Relaxed structures from a DFT study of an adlayer of atomic Si on Rh(111)

They can include metastable forms and reference structures, such as a clean host or a free molecule. Learned potentials proposed many of the starting structures, and made any amorphous part.

A slab (Rh64Si14), relaxed in rev-vdW-DF2 with the first 32 atoms held:
78
Lattice="10.7803 0 0 -5.3901 9.336 0 0 0 22.5" pbc="T T F"
Rh 0 1.556 6
Rh 2.695 1.556 6
Rh 5.39 1.556 6
Rh 8.085 1.556 6
Rh -1.347 3.89 6
Rh 1.347 3.89 6
Rh 4.043 3.89 6
Rh 6.738 3.89 6
Rh -2.695 6.224 6
Rh 0 6.224 6
Rh 2.695 6.224 6
Rh 5.39 6.224 6
Rh -4.043 8.558 6
Rh -1.348 8.558 6
Rh 1.348 8.558 6
Rh 4.043 8.558 6
Rh 1.347 0.778 8.2
Rh 4.043 0.778 8.2
Rh 6.738 0.778 8.2
Rh 9.433 0.778 8.2
Rh 0 3.112 8.2
Rh 2.695 3.112 8.2
Rh 5.39 3.112 8.2
Rh 8.085 3.112 8.2
Rh -1.347 5.446 8.2
Rh 1.347 5.446 8.2
Rh 4.043 5.446 8.2
Rh 6.738 5.446 8.2
Rh -2.695 7.78 8.2
Rh 0 7.78 8.2
Rh 2.695 7.78 8.2
Rh 5.39 7.78 8.2
Rh 5.389 4.669 10.348
Rh 4.037 7.01 10.348
Rh 2.689 0.008 10.375
Rh 5.381 0.003 10.359
Rh 8.083 0.011 10.371
Rh 10.77 0.009 10.371
Rh 1.34 2.339 10.388
Rh 4.028 2.335 10.361
Rh 6.738 2.337 10.369
Rh 9.428 2.339 10.382
Rh -0.005 4.667 10.387
Rh 2.679 4.667 10.362
Rh 8.081 4.667 10.372
Rh -1.351 7.002 10.374
Rh 1.334 7.002 10.362
Rh 6.722 7.003 10.367
Rh 5.388 1.555 12.617
Rh 4.075 3.906 12.582
Rh 6.708 3.91 12.608
Rh -2.701 6.233 12.643
Rh 5.354 6.209 12.575
Rh 2.722 6.251 12.581
Rh 4.042 8.527 12.613
Rh -4.041 8.552 12.643
Rh 1.34 8.564 12.616
Rh 0.001 1.548 12.682
Rh 2.708 1.56 12.707
Rh 8.078 1.554 12.722
Rh -1.352 3.896 12.68
Rh 1.359 3.898 12.722
Rh 0.007 6.233 12.695
Rh -1.348 8.559 12.655
Si 2.898 4.792 14.45
Si 6.679 2.429 14.547
Si 4.112 2.479 14.538
Si 7.983 4.674 14.533
Si 6.53 6.882 14.47
Si 1.492 6.994 14.536
Si 2.744 9.236 14.549
Si 5.337 9.235 14.534
Si 5.401 0.012 14.564
Si -1.33 2.341 14.605
Si 1.341 2.316 14.611
Si -0.017 4.674 14.611
Si -1.37 6.995 14.6
Si -2.704 9.307 14.594

A slab (Rh64Si14), relaxed in rev-vdW-DF2 with the first 32 atoms held:
78
Lattice="10.7803 0 0 -5.3901 9.336 0 0 0 22.5" pbc="T T F"
Rh 0 1.556 6
Rh 2.695 1.556 6
Rh 5.39 1.556 6
Rh 8.085 1.556 6
Rh -1.347 3.89 6
Rh 1.347 3.89 6
Rh 4.043 3.89 6
Rh 6.738 3.89 6
Rh -2.695 6.224 6
Rh 0 6.224 6
Rh 2.695 6.224 6
Rh 5.39 6.224 6
Rh -4.043 8.558 6
Rh -1.348 8.558 6
Rh 1.348 8.558 6
Rh 4.043 8.558 6
Rh 1.347 0.778 8.2
Rh 4.043 0.778 8.2
Rh 6.738 0.778 8.2
Rh 9.433 0.778 8.2
Rh 0 3.112 8.2
Rh 2.695 3.112 8.2
Rh 5.39 3.112 8.2
Rh 8.085 3.112 8.2
Rh -1.347 5.446 8.2
Rh 1.347 5.446 8.2
Rh 4.043 5.446 8.2
Rh 6.738 5.446 8.2
Rh -2.695 7.78 8.2
Rh 0 7.78 8.2
Rh 2.695 7.78 8.2
Rh 5.39 7.78 8.2
Rh 1.348 2.34 10.344
Rh 5.385 9.332 10.344
Rh 2.696 -0.001 10.357
Rh 5.384 0.001 10.38
Rh 8.074 0 10.36
Rh 4.04 2.339 10.367
Rh 6.729 2.336 10.363
Rh 9.43 2.336 10.38
Rh -0.005 4.678 10.36
Rh 2.705 4.689 10.369
Rh 5.389 4.668 10.376
Rh 8.079 4.674 10.363
Rh -1.352 7.006 10.38
Rh 1.345 7.003 10.381
Rh 4.029 6.983 10.369
Rh 6.732 7.001 10.367
Rh 1.324 3.885 12.537
Rh 4.036 8.581 12.537
Rh 8.102 1.536 12.649
Rh 2.669 1.569 12.574
Rh -1.322 3.885 12.649
Rh 6.767 3.873 12.631
Rh -0.005 6.206 12.622
Rh -4.066 8.574 12.574
Rh 1.361 8.572 12.622
Rh 0.011 1.55 12.682
Rh 5.379 1.576 12.681
Rh 4.044 3.897 12.667
Rh -2.718 6.223 12.681
Rh 5.385 6.22 12.667
Rh -1.351 8.56 12.714
Rh 2.692 6.226 12.858
Si 2.567 0.074 14.456
Si 9.433 0.692 14.462
Si 0.075 3.155 14.462
Si 2.503 4.282 14.517
Si 1.128 7.129 14.502
Si 4.281 7.361 14.517
Si 5.461 0.048 14.563
Si 6.856 2.229 14.554
Si 3.882 2.268 14.574
Si -2.545 4.618 14.554
Si 5.514 4.596 14.55
Si -1.353 6.917 14.563
Si -4.066 7.175 14.574
Si 2.756 6.189 15.94

A slab (Rh64Si16), relaxed in rev-vdW-DF2 with the first 32 atoms held:
80
Lattice="10.7803 0 0 -5.3901 9.336 0 0 0 22.5" pbc="T T F"
Rh 0 1.556 6
Rh 2.695 1.556 6
Rh 5.39 1.556 6
Rh 8.085 1.556 6
Rh -1.347 3.89 6
Rh 1.347 3.89 6
Rh 4.043 3.89 6
Rh 6.738 3.89 6
Rh -2.695 6.224 6
Rh 0 6.224 6
Rh 2.695 6.224 6
Rh 5.39 6.224 6
Rh -4.043 8.558 6
Rh -1.348 8.558 6
Rh 1.348 8.558 6
Rh 4.043 8.558 6
Rh 1.347 0.778 8.2
Rh 4.043 0.778 8.2
Rh 6.738 0.778 8.2
Rh 9.433 0.778 8.2
Rh 0 3.112 8.2
Rh 2.695 3.112 8.2
Rh 5.39 3.112 8.2
Rh 8.085 3.112 8.2
Rh -1.347 5.446 8.2
Rh 1.347 5.446 8.2
Rh 4.043 5.446 8.2
Rh 6.738 5.446 8.2
Rh -2.695 7.78 8.2
Rh 0 7.78 8.2
Rh 2.695 7.78 8.2
Rh 5.39 7.78 8.2
Rh 2.69 0.003 10.368
Rh 5.385 0.003 10.368
Rh 8.08 0.003 10.368
Rh 10.775 0.003 10.368
Rh 1.342 2.337 10.368
Rh 4.037 2.337 10.368
Rh 6.732 2.337 10.368
Rh 9.428 2.337 10.368
Rh -0.005 4.671 10.368
Rh 2.69 4.671 10.368
Rh 5.385 4.671 10.368
Rh 8.08 4.671 10.368
Rh -1.353 7.005 10.368
Rh 1.342 7.005 10.369
Rh 4.037 7.005 10.368
Rh 6.732 7.005 10.368
Rh -0.001 1.557 12.645
Rh 2.693 1.557 12.645
Rh 5.388 1.557 12.645
Rh 8.084 1.557 12.645
Rh -1.349 3.891 12.644
Rh 1.346 3.891 12.646
Rh 4.041 3.891 12.645
Rh 6.736 3.891 12.645
Rh -2.697 6.225 12.643
Rh -0.002 6.225 12.645
Rh 2.693 6.225 12.646
Rh 5.388 6.225 12.645
Rh -4.044 8.559 12.644
Rh -1.349 8.559 12.645
Rh 1.346 8.559 12.645
Rh 4.041 8.559 12.646
Si 0.002 0.001 14.579
Si 2.694 -0.001 14.58
Si 5.388 0 14.579
Si 8.085 0 14.579
Si -1.347 2.335 14.579
Si 1.348 2.334 14.579
Si 4.042 2.334 14.579
Si 6.737 2.334 14.579
Si -2.695 4.668 14.579
Si -0.001 4.668 14.579
Si 2.696 4.669 14.579
Si 5.39 4.668 14.579
Si -4.042 7.002 14.579
Si -1.349 7.001 14.579
Si 1.346 7.002 14.579
Si 4.043 7.003 14.579

A slab (Rh64Si16), relaxed in rev-vdW-DF2 with the first 32 atoms held:
80
Lattice="10.7803 0 0 -5.3901 9.336 0 0 0 22.5" pbc="T T F"
Rh 0 1.556 6
Rh 2.695 1.556 6
Rh 5.39 1.556 6
Rh 8.085 1.556 6
Rh -1.347 3.89 6
Rh 1.347 3.89 6
Rh 4.043 3.89 6
Rh 6.738 3.89 6
Rh -2.695 6.224 6
Rh 0 6.224 6
Rh 2.695 6.224 6
Rh 5.39 6.224 6
Rh -4.043 8.558 6
Rh -1.348 8.558 6
Rh 1.348 8.558 6
Rh 4.043 8.558 6
Rh 1.347 0.778 8.2
Rh 4.043 0.778 8.2
Rh 6.738 0.778 8.2
Rh 9.433 0.778 8.2
Rh 0 3.112 8.2
Rh 2.695 3.112 8.2
Rh 5.39 3.112 8.2
Rh 8.085 3.112 8.2
Rh -1.347 5.446 8.2
Rh 1.347 5.446 8.2
Rh 4.043 5.446 8.2
Rh 6.738 5.446 8.2
Rh -2.695 7.78 8.2
Rh 0 7.78 8.2
Rh 2.695 7.78 8.2
Rh 5.39 7.78 8.2
Rh 2.691 0.002 10.371
Rh 5.386 0.002 10.371
Rh 8.082 0.002 10.37
Rh 10.777 0.002 10.371
Rh 1.344 2.336 10.371
Rh 4.039 2.336 10.371
Rh 6.734 2.336 10.37
Rh 9.429 2.336 10.37
Rh -0.004 4.67 10.37
Rh 2.691 4.67 10.37
Rh 5.387 4.67 10.37
Rh 8.081 4.67 10.37
Rh -1.351 7.004 10.371
Rh 1.344 7.004 10.37
Rh 4.039 7.004 10.37
Rh 6.734 7.004 10.37
Rh 0 1.556 12.649
Rh 2.695 1.556 12.649
Rh 5.391 1.556 12.649
Rh 8.085 1.556 12.648
Rh -1.348 3.89 12.648
Rh 1.347 3.89 12.649
Rh 4.043 3.89 12.648
Rh 6.738 3.89 12.648
Rh -2.695 6.224 12.648
Rh 0 6.224 12.649
Rh 2.695 6.224 12.648
Rh 5.39 6.224 12.648
Rh -4.043 8.558 12.649
Rh -1.348 8.558 12.649
Rh 1.347 8.558 12.649
Rh 4.043 8.558 12.648
Si 1.346 0.779 14.59
Si 4.042 0.78 14.59
Si 6.736 0.78 14.591
Si 9.431 0.779 14.591
Si -0.003 3.114 14.59
Si 2.693 3.115 14.591
Si 5.388 3.115 14.591
Si 8.082 3.114 14.591
Si -1.351 5.447 14.591
Si 1.345 5.448 14.591
Si 4.04 5.448 14.591
Si 6.734 5.447 14.591
Si -2.698 7.78 14.591
Si -0.002 7.781 14.591
Si 2.693 7.781 14.591
Si 5.387 7.78 14.591

A slab (Rh64Si16), relaxed in rev-vdW-DF2 with the first 32 atoms held:
80
Lattice="10.7803 0 0 -5.3901 9.336 0 0 0 22.5" pbc="T T F"
Rh 0 1.556 6
Rh 2.695 1.556 6
Rh 5.39 1.556 6
Rh 8.085 1.556 6
Rh -1.347 3.89 6
Rh 1.347 3.89 6
Rh 4.043 3.89 6
Rh 6.738 3.89 6
Rh -2.695 6.224 6
Rh 0 6.224 6
Rh 2.695 6.224 6
Rh 5.39 6.224 6
Rh -4.043 8.558 6
Rh -1.348 8.558 6
Rh 1.348 8.558 6
Rh 4.043 8.558 6
Rh 1.347 0.778 8.2
Rh 4.043 0.778 8.2
Rh 6.738 0.778 8.2
Rh 9.433 0.778 8.2
Rh 0 3.112 8.2
Rh 2.695 3.112 8.2
Rh 5.39 3.112 8.2
Rh 8.085 3.112 8.2
Rh -1.347 5.446 8.2
Rh 1.347 5.446 8.2
Rh 4.043 5.446 8.2
Rh 6.738 5.446 8.2
Rh -2.695 7.78 8.2
Rh 0 7.78 8.2
Rh 2.695 7.78 8.2
Rh 5.39 7.78 8.2
Rh 5.385 0.007 10.348
Rh 2.685 0.002 10.364
Rh 8.083 0.001 10.36
Rh 10.775 0 10.384
Rh -1.347 2.337 10.359
Rh 1.335 2.337 10.361
Rh 4.04 2.339 10.374
Rh 6.727 2.342 10.371
Rh -0.004 4.666 10.353
Rh 2.696 4.674 10.385
Rh 5.385 4.673 10.373
Rh 8.076 4.674 10.384
Rh -1.363 7.004 10.355
Rh 1.349 7.002 10.356
Rh 4.037 7.006 10.383
Rh 6.732 7.007 10.382
Rh 5.391 1.522 12.634
Rh 2.693 1.56 12.616
Rh 8.083 1.562 12.611
Rh -1.345 3.903 12.643
Rh 1.341 3.905 12.64
Rh -0.008 6.225 12.587
Rh 5.39 6.228 12.649
Rh -1.314 8.567 12.58
Rh 1.306 8.569 12.569
Rh -0.003 1.558 12.671
Rh 4.046 3.886 12.681
Rh 6.735 3.887 12.675
Rh -2.694 6.229 12.697
Rh 2.686 6.226 12.716
Rh -4.024 8.565 12.702
Rh 4.017 8.563 12.691
Si 1.436 2.401 14.495
Si 9.326 2.4 14.504
Si -1.295 7.085 14.535
Si 1.268 7.103 14.527
Si 5.374 9.236 14.533
Si -2.48 9.319 14.522
Si 2.481 9.322 14.508
Si 4.1 2.245 14.56
Si 6.694 2.265 14.562
Si 2.712 4.651 14.626
Si 5.4 4.683 14.593
Si 8.083 4.667 14.631
Si -0.005 4.777 14.559
Si 4.063 6.982 14.614
Si 6.727 6.988 14.618
Si -0.008 1.586 16.277

A slab (Rh64Si16), relaxed in rev-vdW-DF2 with the first 32 atoms held:
80
Lattice="10.7803 0 0 -5.3901 9.336 0 0 0 22.5" pbc="T T F"
Rh 0 1.556 6
Rh 2.695 1.556 6
Rh 5.39 1.556 6
Rh 8.085 1.556 6
Rh -1.347 3.89 6
Rh 1.347 3.89 6
Rh 4.043 3.89 6
Rh 6.738 3.89 6
Rh -2.695 6.224 6
Rh 0 6.224 6
Rh 2.695 6.224 6
Rh 5.39 6.224 6
Rh -4.043 8.558 6
Rh -1.348 8.558 6
Rh 1.348 8.558 6
Rh 4.043 8.558 6
Rh 1.347 0.778 8.2
Rh 4.043 0.778 8.2
Rh 6.738 0.778 8.2
Rh 9.433 0.778 8.2
Rh 0 3.112 8.2
Rh 2.695 3.112 8.2
Rh 5.39 3.112 8.2
Rh 8.085 3.112 8.2
Rh -1.347 5.446 8.2
Rh 1.347 5.446 8.2
Rh 4.043 5.446 8.2
Rh 6.738 5.446 8.2
Rh -2.695 7.78 8.2
Rh 0 7.78 8.2
Rh 2.695 7.78 8.2
Rh 5.39 7.78 8.2
Rh -0.006 0.011 10.385
Rh 2.685 0.003 10.372
Rh 5.377 0.005 10.357
Rh 8.084 0.004 10.361
Rh -1.344 2.333 10.371
Rh 1.337 2.329 10.384
Rh 4.035 2.336 10.364
Rh 6.736 2.336 10.353
Rh -0.002 4.671 10.355
Rh 2.683 4.675 10.36
Rh 5.386 4.676 10.358
Rh 8.077 4.678 10.366
Rh -1.359 7.005 10.377
Rh 1.345 7.002 10.354
Rh 4.044 7.01 10.379
Rh 6.734 7.005 10.38
Rh 5.41 1.582 12.596
Rh 8.05 1.58 12.604
Rh -1.342 3.897 12.617
Rh 1.344 3.898 12.64
Rh 4.031 3.903 12.605
Rh 6.727 3.864 12.578
Rh 0.001 6.231 12.619
Rh 2.69 6.232 12.648
Rh 1.335 8.557 12.599
Rh 2.716 1.546 12.67
Rh -2.697 6.205 12.709
Rh 5.388 6.222 12.684
Rh -4.037 8.553 12.656
Rh -1.336 8.552 12.664
Rh 4.019 8.571 12.672
Rh 0.001 1.564 12.764
Si 5.415 0.112 14.534
Si 7.934 0.087 14.522
Si 1.591 2.441 14.549
Si 4.197 2.375 14.545
Si 9.189 2.399 14.511
Si 5.433 4.574 14.528
Si -0.01 4.75 14.544
Si 5.378 9.164 14.543
Si 7.98 4.547 14.553
Si 2.687 4.716 14.592
Si -4.032 6.983 14.626
Si -1.329 6.984 14.617
Si 1.352 7.023 14.577
Si 4.027 7.002 14.607
Si -2.641 9.258 14.579
Si 0.007 1.614 16.166

A slab (Rh64Si17), relaxed in rev-vdW-DF2 with the first 32 atoms held:
81
Lattice="10.7803 0 0 -5.3901 9.336 0 0 0 22.5" pbc="T T F"
Rh 0 1.556 6
Rh 2.695 1.556 6
Rh 5.39 1.556 6
Rh 8.085 1.556 6
Rh -1.347 3.89 6
Rh 1.347 3.89 6
Rh 4.043 3.89 6
Rh 6.738 3.89 6
Rh -2.695 6.224 6
Rh 0 6.224 6
Rh 2.695 6.224 6
Rh 5.39 6.224 6
Rh -4.043 8.558 6
Rh -1.348 8.558 6
Rh 1.348 8.558 6
Rh 4.043 8.558 6
Rh 1.347 0.778 8.2
Rh 4.043 0.778 8.2
Rh 6.738 0.778 8.2
Rh 9.433 0.778 8.2
Rh 0 3.112 8.2
Rh 2.695 3.112 8.2
Rh 5.39 3.112 8.2
Rh 8.085 3.112 8.2
Rh -1.347 5.446 8.2
Rh 1.347 5.446 8.2
Rh 4.043 5.446 8.2
Rh 6.738 5.446 8.2
Rh -2.695 7.78 8.2
Rh 0 7.78 8.2
Rh 2.695 7.78 8.2
Rh 5.39 7.78 8.2
Rh 2.687 0.005 10.365
Rh 5.385 0.005 10.363
Rh 8.082 0.004 10.364
Rh 10.774 0.007 10.368
Rh 1.338 2.336 10.368
Rh 4.037 2.336 10.372
Rh 6.733 2.337 10.372
Rh 9.43 2.336 10.368
Rh -0.005 4.669 10.364
Rh 2.689 4.67 10.371
Rh 5.386 4.671 10.365
Rh 8.08 4.671 10.372
Rh -1.355 7.004 10.363
Rh 1.345 7.003 10.363
Rh 4.038 7.006 10.371
Rh 6.733 7.006 10.372
Rh 1.341 3.903 12.646
Rh 4.04 3.892 12.643
Rh 6.735 3.891 12.647
Rh -0.003 6.234 12.627
Rh 5.387 6.226 12.643
Rh -1.344 8.556 12.632
Rh 1.337 8.555 12.627
Rh 4.029 8.557 12.646
Rh 0 1.556 12.669
Rh 2.7 1.551 12.653
Rh 5.388 1.56 12.657
Rh 8.076 1.55 12.651
Rh -1.347 3.901 12.65
Rh -2.7 6.224 12.657
Rh 2.697 6.223 12.662
Rh -4.036 8.556 12.653
Si 1.437 2.399 14.511
Si 9.35 2.382 14.508
Si 5.379 9.226 14.511
Si 5.39 0.005 14.585
Si 4.051 2.35 14.599
Si 6.727 2.341 14.601
Si 2.705 4.67 14.598
Si 5.39 4.668 14.576
Si 8.074 4.674 14.601
Si -0.005 4.762 14.569
Si -1.352 6.999 14.585
Si 1.35 7.001 14.58
Si 4.046 6.992 14.598
Si 6.729 6.987 14.599
Si -2.62 9.293 14.57
Si 2.611 9.293 14.569
Si 0.002 1.554 16.284

A slab (Rh64Si17), relaxed in rev-vdW-DF2 with the first 32 atoms held:
81
Lattice="10.7803 0 0 -5.3901 9.336 0 0 0 22.5" pbc="T T F"
Rh 0 1.556 6
Rh 2.695 1.556 6
Rh 5.39 1.556 6
Rh 8.085 1.556 6
Rh -1.347 3.89 6
Rh 1.347 3.89 6
Rh 4.043 3.89 6
Rh 6.738 3.89 6
Rh -2.695 6.224 6
Rh 0 6.224 6
Rh 2.695 6.224 6
Rh 5.39 6.224 6
Rh -4.043 8.558 6
Rh -1.348 8.558 6
Rh 1.348 8.558 6
Rh 4.043 8.558 6
Rh 1.347 0.778 8.2
Rh 4.043 0.778 8.2
Rh 6.738 0.778 8.2
Rh 9.433 0.778 8.2
Rh 0 3.112 8.2
Rh 2.695 3.112 8.2
Rh 5.39 3.112 8.2
Rh 8.085 3.112 8.2
Rh -1.347 5.446 8.2
Rh 1.347 5.446 8.2
Rh 4.043 5.446 8.2
Rh 6.738 5.446 8.2
Rh -2.695 7.78 8.2
Rh 0 7.78 8.2
Rh 2.695 7.78 8.2
Rh 5.39 7.78 8.2
Rh 2.69 0.004 10.371
Rh 5.385 0.004 10.372
Rh 8.079 0.002 10.363
Rh 10.778 0.001 10.363
Rh 1.344 2.338 10.364
Rh 4.037 2.341 10.368
Rh 6.73 2.338 10.365
Rh 9.428 2.339 10.363
Rh -0.005 4.671 10.373
Rh 2.693 4.67 10.368
Rh 5.381 4.669 10.368
Rh 8.079 4.67 10.372
Rh -1.352 7.004 10.365
Rh 1.343 7.005 10.372
Rh 4.038 7.003 10.364
Rh 6.732 7.004 10.37
Rh -0.011 1.553 12.627
Rh 2.682 1.555 12.646
Rh 8.089 1.554 12.632
Rh 1.339 3.884 12.65
Rh -2.698 6.226 12.642
Rh -0.001 6.224 12.649
Rh 2.696 6.235 12.65
Rh 5.384 6.235 12.646
Rh -1.351 8.559 12.643
Rh 4.04 8.568 12.627
Rh 5.397 1.554 12.652
Rh -1.35 3.895 12.658
Rh 4.041 3.89 12.672
Rh 6.742 3.885 12.651
Rh -4.041 8.557 12.662
Rh 1.343 8.558 12.657
Si 4.033 2.223 14.513
Si 2.609 4.72 14.511
Si 5.477 4.73 14.514
Si -1.348 2.34 14.586
Si 1.263 2.29 14.568
Si 6.813 2.291 14.569
Si -2.689 4.684 14.597
Si -0.011 4.673 14.602
Si -4.033 7.003 14.597
Si -1.347 7 14.576
Si 1.338 7.009 14.601
Si 4.039 7.094 14.568
Si -5.389 9.334 14.58
Si -2.692 9.326 14.598
Si -0.01 9.321 14.598
Si 2.691 9.333 14.584
Si 4.04 3.888 16.283

A slab (Rh64Si17), relaxed in rev-vdW-DF2 with the first 32 atoms held:
81
Lattice="10.7803 0 0 -5.3901 9.336 0 0 0 22.5" pbc="T T F"
Rh 0 1.556 6
Rh 2.695 1.556 6
Rh 5.39 1.556 6
Rh 8.085 1.556 6
Rh -1.347 3.89 6
Rh 1.347 3.89 6
Rh 4.043 3.89 6
Rh 6.738 3.89 6
Rh -2.695 6.224 6
Rh 0 6.224 6
Rh 2.695 6.224 6
Rh 5.39 6.224 6
Rh -4.043 8.558 6
Rh -1.348 8.558 6
Rh 1.348 8.558 6
Rh 4.043 8.558 6
Rh 1.347 0.778 8.2
Rh 4.043 0.778 8.2
Rh 6.738 0.778 8.2
Rh 9.433 0.778 8.2
Rh 0 3.112 8.2
Rh 2.695 3.112 8.2
Rh 5.39 3.112 8.2
Rh 8.085 3.112 8.2
Rh -1.347 5.446 8.2
Rh 1.347 5.446 8.2
Rh 4.043 5.446 8.2
Rh 6.738 5.446 8.2
Rh -2.695 7.78 8.2
Rh 0 7.78 8.2
Rh 2.695 7.78 8.2
Rh 5.39 7.78 8.2
Rh 2.69 0.002 10.37
Rh 5.386 0.006 10.376
Rh 8.082 0.002 10.37
Rh 10.777 0.002 10.371
Rh 1.344 2.334 10.37
Rh 4.041 2.335 10.375
Rh 6.73 2.334 10.376
Rh 9.429 2.334 10.37
Rh -0.002 4.669 10.357
Rh 2.693 4.671 10.37
Rh 5.386 4.672 10.37
Rh 8.08 4.671 10.369
Rh -1.353 7.005 10.369
Rh 1.346 7.006 10.37
Rh 4.039 7.004 10.371
Rh 6.734 7.004 10.369
Rh -1.346 3.895 12.625
Rh 1.338 3.895 12.629
Rh -0.004 6.22 12.625
Rh 5.388 6.226 12.648
Rh -4.046 8.559 12.648
Rh -0.003 1.556 12.662
Rh 2.691 1.566 12.658
Rh 5.387 1.558 12.699
Rh 8.086 1.565 12.658
Rh 4.031 3.889 12.657
Rh 6.743 3.889 12.653
Rh -2.699 6.226 12.66
Rh 2.694 6.226 12.662
Rh -1.344 8.554 12.652
Rh 1.34 8.553 12.658
Rh 4.042 8.559 12.65
Si 3.924 0.702 14.54
Si 6.841 0.719 14.535
Si 5.394 3.255 14.541
Si 1.338 0.766 14.608
Si 9.445 0.776 14.61
Si -0.006 3.111 14.598
Si 2.6 3.167 14.58
Si 8.175 3.166 14.58
Si -1.355 5.45 14.592
Si 1.345 5.451 14.598
Si 4.049 5.462 14.608
Si 6.735 5.459 14.608
Si -0.004 7.675 14.58
Si -2.709 7.776 14.607
Si 2.702 7.77 14.61
Si 5.384 7.784 14.589
Si 5.384 1.56 16.279

A slab (Rh64Si17), relaxed in rev-vdW-DF2 with the first 32 atoms held:
81
Lattice="10.7803 0 0 -5.3901 9.336 0 0 0 22.5" pbc="T T F"
Rh 0 1.556 6
Rh 2.695 1.556 6
Rh 5.39 1.556 6
Rh 8.085 1.556 6
Rh -1.347 3.89 6
Rh 1.347 3.89 6
Rh 4.043 3.89 6
Rh 6.738 3.89 6
Rh -2.695 6.224 6
Rh 0 6.224 6
Rh 2.695 6.224 6
Rh 5.39 6.224 6
Rh -4.043 8.558 6
Rh -1.348 8.558 6
Rh 1.348 8.558 6
Rh 4.043 8.558 6
Rh 1.347 0.778 8.2
Rh 4.043 0.778 8.2
Rh 6.738 0.778 8.2
Rh 9.433 0.778 8.2
Rh 0 3.112 8.2
Rh 2.695 3.112 8.2
Rh 5.39 3.112 8.2
Rh 8.085 3.112 8.2
Rh -1.347 5.446 8.2
Rh 1.347 5.446 8.2
Rh 4.043 5.446 8.2
Rh 6.738 5.446 8.2
Rh -2.695 7.78 8.2
Rh 0 7.78 8.2
Rh 2.695 7.78 8.2
Rh 5.39 7.78 8.2
Rh 2.686 0.005 10.366
Rh 5.384 0.005 10.363
Rh 8.081 0.004 10.364
Rh 10.774 0.007 10.368
Rh 1.338 2.335 10.368
Rh 4.036 2.336 10.372
Rh 6.732 2.337 10.373
Rh 9.429 2.335 10.367
Rh -0.006 4.669 10.364
Rh 2.689 4.67 10.371
Rh 5.385 4.67 10.365
Rh 8.079 4.67 10.372
Rh -1.355 7.004 10.363
Rh 1.344 7.003 10.363
Rh 4.037 7.006 10.371
Rh 6.732 7.006 10.372
Rh 8.075 1.55 12.649
Rh -1.348 3.9 12.649
Rh 1.34 3.901 12.646
Rh 4.038 3.892 12.643
Rh 6.735 3.891 12.649
Rh -0.004 6.234 12.627
Rh 5.386 6.225 12.643
Rh -1.345 8.555 12.632
Rh 1.336 8.555 12.627
Rh 4.028 8.557 12.646
Rh -0.002 1.556 12.668
Rh 2.699 1.55 12.652
Rh 5.386 1.56 12.658
Rh -2.701 6.223 12.658
Rh 2.696 6.222 12.663
Rh -4.037 8.556 12.652
Si 1.434 2.396 14.512
Si 9.349 2.381 14.507
Si 5.378 9.227 14.512
Si 5.389 0.005 14.585
Si 4.049 2.349 14.598
Si 6.726 2.339 14.602
Si 2.703 4.668 14.598
Si 5.388 4.668 14.576
Si 8.074 4.673 14.602
Si -0.006 4.761 14.569
Si -1.353 6.998 14.585
Si 1.349 7 14.581
Si 4.045 6.993 14.598
Si 6.727 6.987 14.599
Si -2.622 9.292 14.57
Si 2.61 9.293 14.569
Si -0.001 1.556 16.285

A slab (Rh64Si17), relaxed in rev-vdW-DF2 with the first 32 atoms held:
81
Lattice="10.7803 0 0 -5.3901 9.336 0 0 0 22.5" pbc="T T F"
Rh 0 1.556 6
Rh 2.695 1.556 6
Rh 5.39 1.556 6
Rh 8.085 1.556 6
Rh -1.347 3.89 6
Rh 1.347 3.89 6
Rh 4.043 3.89 6
Rh 6.738 3.89 6
Rh -2.695 6.224 6
Rh 0 6.224 6
Rh 2.695 6.224 6
Rh 5.39 6.224 6
Rh -4.043 8.558 6
Rh -1.348 8.558 6
Rh 1.348 8.558 6
Rh 4.043 8.558 6
Rh 1.347 0.778 8.2
Rh 4.043 0.778 8.2
Rh 6.738 0.778 8.2
Rh 9.433 0.778 8.2
Rh 0 3.112 8.2
Rh 2.695 3.112 8.2
Rh 5.39 3.112 8.2
Rh 8.085 3.112 8.2
Rh -1.347 5.446 8.2
Rh 1.347 5.446 8.2
Rh 4.043 5.446 8.2
Rh 6.738 5.446 8.2
Rh -2.695 7.78 8.2
Rh 0 7.78 8.2
Rh 2.695 7.78 8.2
Rh 5.39 7.78 8.2
Rh 2.692 0.002 10.363
Rh 5.385 0.004 10.37
Rh 8.08 0.005 10.372
Rh 10.773 0.003 10.363
Rh 1.342 2.34 10.363
Rh 4.039 2.338 10.364
Rh 6.732 2.342 10.368
Rh 9.424 2.339 10.365
Rh -0.006 4.671 10.372
Rh 2.69 4.672 10.372
Rh 5.388 4.67 10.367
Rh 8.076 4.67 10.368
Rh -1.354 7.005 10.371
Rh 1.343 7.005 10.365
Rh 4.037 7.005 10.372
Rh 6.732 7.004 10.364
Rh 0.003 1.554 12.632
Rh 2.684 1.553 12.627
Rh 5.376 1.556 12.646
Rh 4.032 3.884 12.649
Rh -2.702 6.236 12.645
Rh -0.004 6.226 12.643
Rh 2.692 6.225 12.649
Rh 5.389 6.235 12.649
Rh -4.046 8.569 12.627
Rh 1.343 8.56 12.643
Rh 8.091 1.555 12.652
Rh -1.344 3.886 12.652
Rh 1.345 3.895 12.657
Rh 6.737 3.89 12.67
Rh -1.346 8.557 12.662
Rh 4.037 8.558 12.658
Si 6.727 2.226 14.512
Si -2.606 4.733 14.513
Si 5.306 4.716 14.507
Si -1.274 2.292 14.569
Si 1.347 2.341 14.586
Si 3.958 2.292 14.569
Si 0.007 4.683 14.598
Si 2.684 4.675 14.602
Si -1.339 7.004 14.598
Si 1.346 7.003 14.576
Si 4.032 7.009 14.601
Si -4.049 7.096 14.568
Si -2.693 9.334 14.58
Si 0.002 9.329 14.598
Si 2.685 9.321 14.598
Si 5.386 9.334 14.585
Si 6.736 3.89 16.285
